Relaxed surfaces of FeOsTaAl (F-43m)

Miller indices refer to the conventional cell with roughly a = 6.0 Å. A slab's termination, or an adsorbate's site, needn't be the most stable one. Unless it was free, the lattice is the bulk crystal's, which may come from another functional.

A (110) slab (7 Al, 7 Fe, 7 Os and 7 Ta atoms), relaxed in r2SCAN:
28
Lattice="4.2819 0 0 0 6.0555 0 0 0 27.7457" pbc="T T F"
Al 0 6.031 7.349
Os 2.141 1.456 7.523
Ta 0 3.033 7.467
Fe 2.141 4.611 7.587
Fe 0 1.541 9.571
Al 2.141 3.016 9.57
Os 0 4.526 9.587
Ta 2.141 6.051 9.584
Al 0 0.002 11.735
Os 2.141 1.519 11.738
Ta 0 3.032 11.727
Fe 2.141 4.542 11.741
Ta 2.141 0 13.873
Fe 0 1.513 13.873
Al 2.141 3.029 13.873
Os 0 4.542 13.873
Al 0 0.002 16.01
Os 2.141 1.519 16.008
Ta 0 3.032 16.019
Fe 2.141 4.542 16.004
Fe 0 1.541 18.175
Al 2.141 3.016 18.176
Os 0 4.526 18.159
Ta 2.141 6.051 18.162
Os 2.141 1.456 20.223
Fe 2.141 4.611 20.159
Ta 0 3.033 20.279
Al 0 6.031 20.397

A (111) slab (4 Al, 4 Fe, 4 Os and 4 Ta atoms), relaxed in r2SCAN with the first 6 atoms held:
16
Lattice="4.2819 0 0 -2.1409 3.7082 0 0 0 28.0105" pbc="T T F"
Os 0 2.472 11.82
Al 2.141 1.236 12.694
Fe 0 0 13.568
Ta 0 2.472 14.442
Os 2.141 1.236 15.316
Al 0 0 16.19
Ta 2.141 1.236 7.601
Os 0 0 8.369
Al 0 2.472 9.135
Fe 2.141 1.236 10.024
Ta 0 0 10.961
Fe 0 2.472 17.029
Ta 2.141 1.236 17.949
Os 0 0 18.833
Al 0 2.472 19.622
Fe 2.141 1.236 20.28

A (331) slab (8 Al, 8 Fe, 8 Os and 8 Ta atoms), relaxed in r2SCAN with the first 12 atoms held:
32
Lattice="4.2819 0 0 2.1409 9.3322 0 0 0 25.6665" pbc="T T F"
Al 4.282 0.982 10.923
Fe 4.282 8.841 11.27
Ta 2.141 7.367 11.618
Os 4.282 5.894 11.965
Al 2.141 4.42 12.312
Fe 4.282 2.947 12.66
Ta 2.141 1.473 13.007
Os 0 0 13.354
Al 4.282 7.859 13.702
Fe 2.141 6.385 14.049
Ta 4.282 4.912 14.396
Os 2.141 3.438 14.743
Ta 2.141 6.206 7.618
Os 4.282 4.783 7.933
Al 2.141 3.293 8.037
Fe 4.282 2.052 8.611
Ta 2.141 0.483 8.835
Os 2.141 8.322 9.188
Al 4.282 6.896 9.471
Fe 2.141 5.401 9.857
Ta 4.282 3.896 10.269
Os 2.141 2.426 10.583
Al 4.282 1.971 15.098
Fe 2.141 0.561 15.427
Ta 2.141 8.317 15.772
Os 4.282 6.841 16.169
Al 2.141 5.408 16.545
Fe 4.282 3.959 16.685
Ta 2.141 2.457 17.135
Os 4.282 0.936 17.433
Al 4.282 8.905 17.848
Fe 2.141 7.649 17.985

A (221) slab (11 Al, 11 Fe, 11 Os and 11 Ta atoms), relaxed in r2SCAN with the first 20 atoms held:
44
Lattice="4.2819 0 0 0 12.8457 0 0 0 26.5064" pbc="T T F"
Al 0 1.427 10.982
Ta 2.141 7.85 10.982
Fe 2.141 0 11.487
Os 0 6.423 11.487
Al 2.141 4.996 11.992
Ta 0 11.418 11.992
Fe 0 3.568 12.496
Os 2.141 9.991 12.496
Ta 2.141 2.141 13.001
Al 0 8.564 13.001
Os 0 0.714 13.506
Fe 2.141 7.136 13.506
Ta 0 5.709 14.01
Al 2.141 12.132 14.01
Os 2.141 4.282 14.515
Fe 0 10.705 14.515
Al 0 2.855 15.019
Ta 2.141 9.277 15.019
Fe 2.141 1.427 15.524
Os 0 7.85 15.524
Fe 2.141 11.416 7.731
Ta 0 9.884 8.069
Fe 0 1.909 8.606
Os 2.141 8.487 8.562
Al 0 7.024 8.858
Ta 2.141 0.68 9.075
Os 0 12.077 9.436
Fe 2.141 5.814 9.558
Ta 0 4.317 9.954
Al 2.141 10.662 10.003
Os 2.141 2.885 10.435
Fe 0 9.276 10.452
Al 2.141 6.433 16.018
Ta 0 12.807 16.129
Fe 0 5.101 16.496
Os 2.141 11.339 16.564
Ta 2.141 3.585 17.123
Al 0 10.03 17.155
Fe 2.141 8.669 17.362
Os 0 2.194 17.463
Al 2.141 0.773 17.927
Ta 0 7.229 17.998
Os 2.141 5.765 18.442
Al 0 4.364 18.937
